Relaxed crystal structures

Ag2CdSiS4 (Pmn21), relaxed in r2SCANh:
{"group": "Pmn2_1", "cell": {"a": 7.644, "b": 7.056, "c": 6.597}, "sites": [["Ag", "4b", 0.2399, 0.1727, 0], ["Cd", "2a", 0, 0.3631, 0.482], ["Si", "2a", 0, 0.6763, 0.9842], ["S", "2a", 0, 0.3956, 0.8685], ["S", "2a", 0, 0.6801, 0.3063], ["S", "4b", 0.2261, 0.8271, 0.8815]]}

KAg7Cd4Si4S16 (P1), relaxed in r2SCANh:
{"group": "P1", "cell": {"a": 9.685, "b": 10.194, "c": 9.994, "alpha": 81.82, "beta": 115.27, "gamma": 63.58}, "sites": [["K", "1a", 0.1154, 0.8522, 0.9522], ["Ag", "1a", 0.8283, 0.7027, 0.0261], ["Ag", "1a", 0.1603, 0.5578, 0.7262], ["Ag", "1a", 0.8273, 0.4704, 0.791], ["Ag", "1a", 0.1694, 0.3033, 0.4689], ["Ag", "1a", 0.8355, 0.2257, 0.5083], ["Ag", "1a", 0.1539, 0.0476, 0.2046], ["Ag", "1a", 0.8262, 0.9707, 0.2859], ["Cd", "1a", 0.3686, 0.5699, 0.4343], ["Cd", "1a", 0.6406, 0.4393, 0.058], ["Cd", "1a", 0.3753, 0.0788, 0.9272], ["Cd", "1a", 0.6204, 0.9434, 0.539], ["Si", "1a", 0.6511, 0.1876, 0.8091], ["Si", "1a", 0.3282, 0.8453, 0.655], ["Si", "1a", 0.6839, 0.6736, 0.3329], ["Si", "1a", 0.321, 0.3424, 0.1576], ["S", "1a", 0.373, 0.3866, 0.6417], ["S", "1a", 0.6034, 0.7666, 0.7299], ["S", "1a", 0.6754, 0.515, 0.4888], ["S", "1a", 0.336, 0.6867, 0.8232], ["S", "1a", 0.8295, 0.5322, 0.2404], ["S", "1a", 0.1823, 0.0818, 0.6474], ["S", "1a", 0.8211, 0.2594, 0.9542], ["S", "1a", 0.1763, 0.8566, 0.4172], ["S", "1a", 0.4187, 0.8778, 0.1513], ["S", "1a", 0.5959, 0.2638, 0.2262], ["S", "1a", 0.6851, 0.0067, 0.9825], ["S", "1a", 0.3098, 0.1866, 0.3124], ["S", "1a", 0.75, 0.0935, 0.6709], ["S", "1a", 0.1788, 0.5703, 0.1591], ["S", "1a", 0.8389, 0.7579, 0.4712], ["S", "1a", 0.1727, 0.3571, 0.9179]]}

Ag7Cd4MnSi4S16 (P1), relaxed in r2SCANh:
{"group": "P1", "cell": {"a": 9.619, "b": 10.146, "c": 10.18, "alpha": 80.98, "beta": 116.54, "gamma": 63.53}, "sites": [["Mn", "1a", 0.1744, 0.7987, 0.9564], ["Ag", "1a", 0.8375, 0.7069, 0.0381], ["Ag", "1a", 0.1716, 0.5323, 0.6985], ["Ag", "1a", 0.8239, 0.4702, 0.7887], ["Ag", "1a", 0.1721, 0.2953, 0.4683], ["Ag", "1a", 0.8247, 0.2036, 0.5322], ["Ag", "1a", 0.1809, 0.0372, 0.2153], ["Ag", "1a", 0.8273, 0.9651, 0.2916], ["Cd", "1a", 0.3619, 0.5822, 0.4209], ["Cd", "1a", 0.6398, 0.4381, 0.0571], ["Cd", "1a", 0.3588, 0.081, 0.9219], ["Cd", "1a", 0.6367, 0.939, 0.5597], ["Si", "1a", 0.6819, 0.1683, 0.8345], ["Si", "1a", 0.3225, 0.8476, 0.6565], ["Si", "1a", 0.6764, 0.6664, 0.3276], ["Si", "1a", 0.3242, 0.3507, 0.1489], ["S", "1a", 0.3993, 0.3668, 0.6303], ["S", "1a", 0.6071, 0.7611, 0.743], ["S", "1a", 0.6851, 0.5025, 0.4936], ["S", "1a", 0.308, 0.6906, 0.8148], ["S", "1a", 0.8244, 0.5355, 0.2358], ["S", "1a", 0.1723, 0.0869, 0.6412], ["S", "1a", 0.8308, 0.2587, 0.9668], ["S", "1a", 0.1747, 0.8618, 0.4173], ["S", "1a", 0.3843, 0.8666, 0.1272], ["S", "1a", 0.6096, 0.2614, 0.2368], ["S", "1a", 0.6809, 0.0071, 0.9935], ["S", "1a", 0.3166, 0.1981, 0.3104], ["S", "1a", 0.8374, 0.0273, 0.749], ["S", "1a", 0.1799, 0.5962, 0.1309], ["S", "1a", 0.8198, 0.7609, 0.4588], ["S", "1a", 0.1726, 0.3637, 0.9117]]}

Ag7Cd5Si4S16 (P1), no spin, relaxed in r2SCANh:
{"group": "P1", "cell": {"a": 9.627, "b": 10.233, "c": 10.237, "alpha": 80.39, "beta": 116.22, "gamma": 63.77}, "sites": [["Cd", "1a", 0.1744, 0.7987, 0.9564], ["Ag", "1a", 0.8229, 0.712, 0.0282], ["Ag", "1a", 0.1722, 0.5326, 0.6989], ["Ag", "1a", 0.818, 0.4742, 0.7822], ["Ag", "1a", 0.1723, 0.2955, 0.466], ["Ag", "1a", 0.8202, 0.2121, 0.5227], ["Ag", "1a", 0.1778, 0.0378, 0.2098], ["Ag", "1a", 0.8225, 0.9701, 0.2879], ["Cd", "1a", 0.3562, 0.5859, 0.4194], ["Cd", "1a", 0.6507, 0.4328, 0.0591], ["Cd", "1a", 0.3568, 0.0899, 0.913], ["Cd", "1a", 0.6359, 0.9395, 0.5512], ["Si", "1a", 0.6781, 0.171, 0.8292], ["Si", "1a", 0.3211, 0.8514, 0.6499], ["Si", "1a", 0.6779, 0.6677, 0.3266], ["Si", "1a", 0.3213, 0.349, 0.1473], ["S", "1a", 0.3953, 0.3682, 0.6283], ["S", "1a", 0.6049, 0.7649, 0.7353], ["S", "1a", 0.6792, 0.5068, 0.4883], ["S", "1a", 0.3204, 0.6842, 0.8098], ["S", "1a", 0.8243, 0.536, 0.2356], ["S", "1a", 0.1718, 0.086, 0.6389], ["S", "1a", 0.8302, 0.2582, 0.9602], ["S", "1a", 0.1715, 0.8654, 0.4134], ["S", "1a", 0.3912, 0.8735, 0.1272], ["S", "1a", 0.6042, 0.2643, 0.2314], ["S", "1a", 0.6837, 0.0069, 0.9922], ["S", "1a", 0.3142, 0.1957, 0.3085], ["S", "1a", 0.8226, 0.037, 0.7341], ["S", "1a", 0.1742, 0.5894, 0.1351], ["S", "1a", 0.823, 0.7596, 0.4583], ["S", "1a", 0.1689, 0.3663, 0.91]]}

Ag7CuCd4Si4S16 (P1), no spin, relaxed in r2SCANh:
{"group": "P1", "cell": {"a": 9.58, "b": 10.066, "c": 10.08, "alpha": 81.17, "beta": 116.62, "gamma": 63.53}, "sites": [["Cu", "1a", 0.1841, 0.7891, 0.9634], ["Ag", "1a", 0.8451, 0.705, 0.0415], ["Ag", "1a", 0.1728, 0.5342, 0.6968], ["Ag", "1a", 0.8273, 0.4694, 0.793], ["Ag", "1a", 0.1687, 0.3001, 0.466], ["Ag", "1a", 0.8257, 0.1992, 0.5399], ["Ag", "1a", 0.183, 0.0368, 0.2157], ["Ag", "1a", 0.8287, 0.9636, 0.2929], ["Cd", "1a", 0.3606, 0.5816, 0.4149], ["Cd", "1a", 0.6324, 0.4449, 0.0542], ["Cd", "1a", 0.3583, 0.0755, 0.9243], ["Cd", "1a", 0.6416, 0.9416, 0.5672], ["Si", "1a", 0.6858, 0.1652, 0.8355], ["Si", "1a", 0.3206, 0.8481, 0.6565], ["Si", "1a", 0.6685, 0.6713, 0.325], ["Si", "1a", 0.3272, 0.351, 0.1502], ["S", "1a", 0.4029, 0.366, 0.6295], ["S", "1a", 0.6057, 0.7629, 0.7429], ["S", "1a", 0.685, 0.5022, 0.4952], ["S", "1a", 0.3037, 0.6965, 0.8142], ["S", "1a", 0.822, 0.5389, 0.2354], ["S", "1a", 0.1694, 0.0903, 0.6377], ["S", "1a", 0.8309, 0.2591, 0.9704], ["S", "1a", 0.1747, 0.8602, 0.416], ["S", "1a", 0.3771, 0.8643, 0.1221], ["S", "1a", 0.6131, 0.2614, 0.239], ["S", "1a", 0.6774, 0.0077, 0.9928], ["S", "1a", 0.322, 0.1959, 0.3142], ["S", "1a", 0.8531, 0.0147, 0.7623], ["S", "1a", 0.1799, 0.5995, 0.124], ["S", "1a", 0.8163, 0.7635, 0.4613], ["S", "1a", 0.1749, 0.3619, 0.9116]]}

NaAg7Cd4Si4S16 (P1), relaxed in r2SCANh:
{"group": "P1", "cell": {"a": 9.691, "b": 10.114, "c": 10.082, "alpha": 81.66, "beta": 116.29, "gamma": 63.64}, "sites": [["Na", "1a", 0.1596, 0.8078, 0.9529], ["Ag", "1a", 0.8282, 0.706, 0.0312], ["Ag", "1a", 0.1688, 0.539, 0.7095], ["Ag", "1a", 0.827, 0.4676, 0.7931], ["Ag", "1a", 0.1717, 0.2944, 0.4665], ["Ag", "1a", 0.8285, 0.2118, 0.5267], ["Ag", "1a", 0.1698, 0.0354, 0.2015], ["Ag", "1a", 0.8286, 0.9679, 0.291], ["Cd", "1a", 0.3652, 0.575, 0.4244], ["Cd", "1a", 0.6417, 0.4376, 0.0603], ["Cd", "1a", 0.3657, 0.0782, 0.9227], ["Cd", "1a", 0.6294, 0.9427, 0.5503], ["Si", "1a", 0.6674, 0.1751, 0.8228], ["Si", "1a", 0.3264, 0.8445, 0.6521], ["Si", "1a", 0.6792, 0.6706, 0.3307], ["Si", "1a", 0.3218, 0.3456, 0.1539], ["S", "1a", 0.388, 0.3735, 0.6321], ["S", "1a", 0.6044, 0.765, 0.7332], ["S", "1a", 0.6794, 0.5091, 0.4918], ["S", "1a", 0.3299, 0.6819, 0.8132], ["S", "1a", 0.8287, 0.5325, 0.2411], ["S", "1a", 0.1755, 0.0828, 0.6414], ["S", "1a", 0.8257, 0.2577, 0.9632], ["S", "1a", 0.1742, 0.8592, 0.4123], ["S", "1a", 0.4032, 0.8685, 0.1358], ["S", "1a", 0.6006, 0.264, 0.2327], ["S", "1a", 0.6793, 0.0077, 0.9894], ["S", "1a", 0.3152, 0.1872, 0.3107], ["S", "1a", 0.8048, 0.0483, 0.722], ["S", "1a", 0.1745, 0.5816, 0.1441], ["S", "1a", 0.83, 0.7595, 0.4674], ["S", "1a", 0.1719, 0.3591, 0.914]]}

Na2CdSiS4 (Pmn21), no spin, relaxed in r2SCANh:
{"group": "Pmn2_1", "cell": {"a": 7.69, "b": 7.651, "c": 6.612}, "sites": [["Na", "4b", 0.2408, 0.1627, 0], ["Cd", "2a", 0, 0.3712, 0.5041], ["Si", "2a", 0, 0.6647, 1.0071], ["S", "2a", 0, 0.4077, 0.8895], ["S", "2a", 0, 0.6602, 0.3273], ["S", "4b", 0.2249, 0.8092, 0.9132]]}

Ag7Cd4CrSi4S16 (P1), relaxed in r2SCANh:
{"group": "P1", "cell": {"a": 9.655, "b": 10.08, "c": 10.077, "alpha": 81.57, "beta": 116.53, "gamma": 63.48}, "sites": [["Cr", "1a", 0.173, 0.7982, 0.9657], ["Ag", "1a", 0.8334, 0.7054, 0.036], ["Ag", "1a", 0.1739, 0.5357, 0.7049], ["Ag", "1a", 0.8278, 0.4671, 0.7934], ["Ag", "1a", 0.1731, 0.2953, 0.4652], ["Ag", "1a", 0.8279, 0.2031, 0.5356], ["Ag", "1a", 0.1719, 0.0323, 0.2025], ["Ag", "1a", 0.8289, 0.9648, 0.2938], ["Cd", "1a", 0.3624, 0.579, 0.4191], ["Cd", "1a", 0.6336, 0.4425, 0.0586], ["Cd", "1a", 0.3618, 0.0781, 0.9216], ["Cd", "1a", 0.6356, 0.9415, 0.5596], ["Si", "1a", 0.6775, 0.1694, 0.831], ["Si", "1a", 0.3224, 0.8475, 0.6541], ["Si", "1a", 0.6766, 0.6685, 0.3297], ["Si", "1a", 0.3237, 0.3468, 0.1521], ["S", "1a", 0.3969, 0.3685, 0.6307], ["S", "1a", 0.6038, 0.7638, 0.7378], ["S", "1a", 0.6816, 0.505, 0.4935], ["S", "1a", 0.3138, 0.6929, 0.8151], ["S", "1a", 0.8272, 0.5329, 0.2398], ["S", "1a", 0.1712, 0.0885, 0.6381], ["S", "1a", 0.8256, 0.2607, 0.9673], ["S", "1a", 0.1733, 0.8598, 0.4143], ["S", "1a", 0.3934, 0.8652, 0.1284], ["S", "1a", 0.6056, 0.2622, 0.237], ["S", "1a", 0.6791, 0.0072, 0.9928], ["S", "1a", 0.3181, 0.188, 0.3105], ["S", "1a", 0.833, 0.0272, 0.7465], ["S", "1a", 0.1745, 0.5905, 0.1339], ["S", "1a", 0.825, 0.7595, 0.4663], ["S", "1a", 0.1724, 0.3609, 0.9118]]}

Ag7Cd4ZnSi4S16 (P1), relaxed in r2SCANh:
{"group": "P1", "cell": {"a": 9.504, "b": 10.241, "c": 10.254, "alpha": 79.25, "beta": 116.03, "gamma": 64}, "sites": [["Zn", "1a", 0.1808, 0.7935, 0.9602], ["Ag", "1a", 0.8344, 0.7111, 0.0386], ["Ag", "1a", 0.1726, 0.5324, 0.6957], ["Ag", "1a", 0.8158, 0.4752, 0.7829], ["Ag", "1a", 0.1729, 0.2967, 0.4699], ["Ag", "1a", 0.8189, 0.2027, 0.5321], ["Ag", "1a", 0.187, 0.0366, 0.2217], ["Ag", "1a", 0.8223, 0.966, 0.2931], ["Cd", "1a", 0.3505, 0.5909, 0.4157], ["Cd", "1a", 0.6473, 0.4356, 0.0583], ["Cd", "1a", 0.3505, 0.0872, 0.9179], ["Cd", "1a", 0.6428, 0.9372, 0.5623], ["Si", "1a", 0.687, 0.1651, 0.84], ["Si", "1a", 0.3189, 0.8514, 0.6585], ["Si", "1a", 0.6715, 0.6642, 0.3263], ["Si", "1a", 0.3237, 0.3513, 0.1475], ["S", "1a", 0.4008, 0.3648, 0.6311], ["S", "1a", 0.6081, 0.7596, 0.748], ["S", "1a", 0.684, 0.4973, 0.4957], ["S", "1a", 0.3029, 0.6918, 0.817], ["S", "1a", 0.8199, 0.5373, 0.2355], ["S", "1a", 0.1706, 0.0875, 0.6421], ["S", "1a", 0.8327, 0.257, 0.9674], ["S", "1a", 0.174, 0.8636, 0.423], ["S", "1a", 0.3723, 0.867, 0.1222], ["S", "1a", 0.6129, 0.2598, 0.2387], ["S", "1a", 0.6831, 0.0044, 0.9997], ["S", "1a", 0.3139, 0.2008, 0.3118], ["S", "1a", 0.846, 0.0202, 0.7589], ["S", "1a", 0.18, 0.5972, 0.1266], ["S", "1a", 0.8117, 0.7594, 0.4559], ["S", "1a", 0.1713, 0.3659, 0.9126]]}

LiAg7Cd4Si4S16 (P1), relaxed in r2SCANh:
{"group": "P1", "cell": {"a": 9.624, "b": 10.077, "c": 10.079, "alpha": 81.35, "beta": 116.52, "gamma": 63.64}, "sites": [["Li", "1a", 0.1747, 0.7968, 0.9556], ["Ag", "1a", 0.8398, 0.705, 0.0375], ["Ag", "1a", 0.1721, 0.5349, 0.702], ["Ag", "1a", 0.8274, 0.4678, 0.7935], ["Ag", "1a", 0.1704, 0.2969, 0.4659], ["Ag", "1a", 0.8267, 0.2025, 0.5353], ["Ag", "1a", 0.1786, 0.0346, 0.2087], ["Ag", "1a", 0.8289, 0.9647, 0.2915], ["Cd", "1a", 0.3631, 0.5782, 0.4169], ["Cd", "1a", 0.6362, 0.4413, 0.056], ["Cd", "1a", 0.3604, 0.0749, 0.9232], ["Cd", "1a", 0.6361, 0.9413, 0.5597], ["Si", "1a", 0.6775, 0.1687, 0.8297], ["Si", "1a", 0.3229, 0.8457, 0.654], ["Si", "1a", 0.6737, 0.6695, 0.3272], ["Si", "1a", 0.3252, 0.3481, 0.1509], ["S", "1a", 0.3968, 0.3691, 0.6293], ["S", "1a", 0.605, 0.7629, 0.7388], ["S", "1a", 0.6842, 0.5034, 0.4944], ["S", "1a", 0.3138, 0.6908, 0.8139], ["S", "1a", 0.8255, 0.5354, 0.2374], ["S", "1a", 0.1715, 0.0865, 0.6379], ["S", "1a", 0.8288, 0.2575, 0.9676], ["S", "1a", 0.1746, 0.8586, 0.4137], ["S", "1a", 0.3882, 0.8625, 0.127], ["S", "1a", 0.6083, 0.2616, 0.2363], ["S", "1a", 0.6764, 0.0075, 0.9907], ["S", "1a", 0.3192, 0.1918, 0.3121], ["S", "1a", 0.8341, 0.026, 0.7474], ["S", "1a", 0.1785, 0.5922, 0.1297], ["S", "1a", 0.8219, 0.7611, 0.4633], ["S", "1a", 0.1738, 0.3594, 0.912]]}
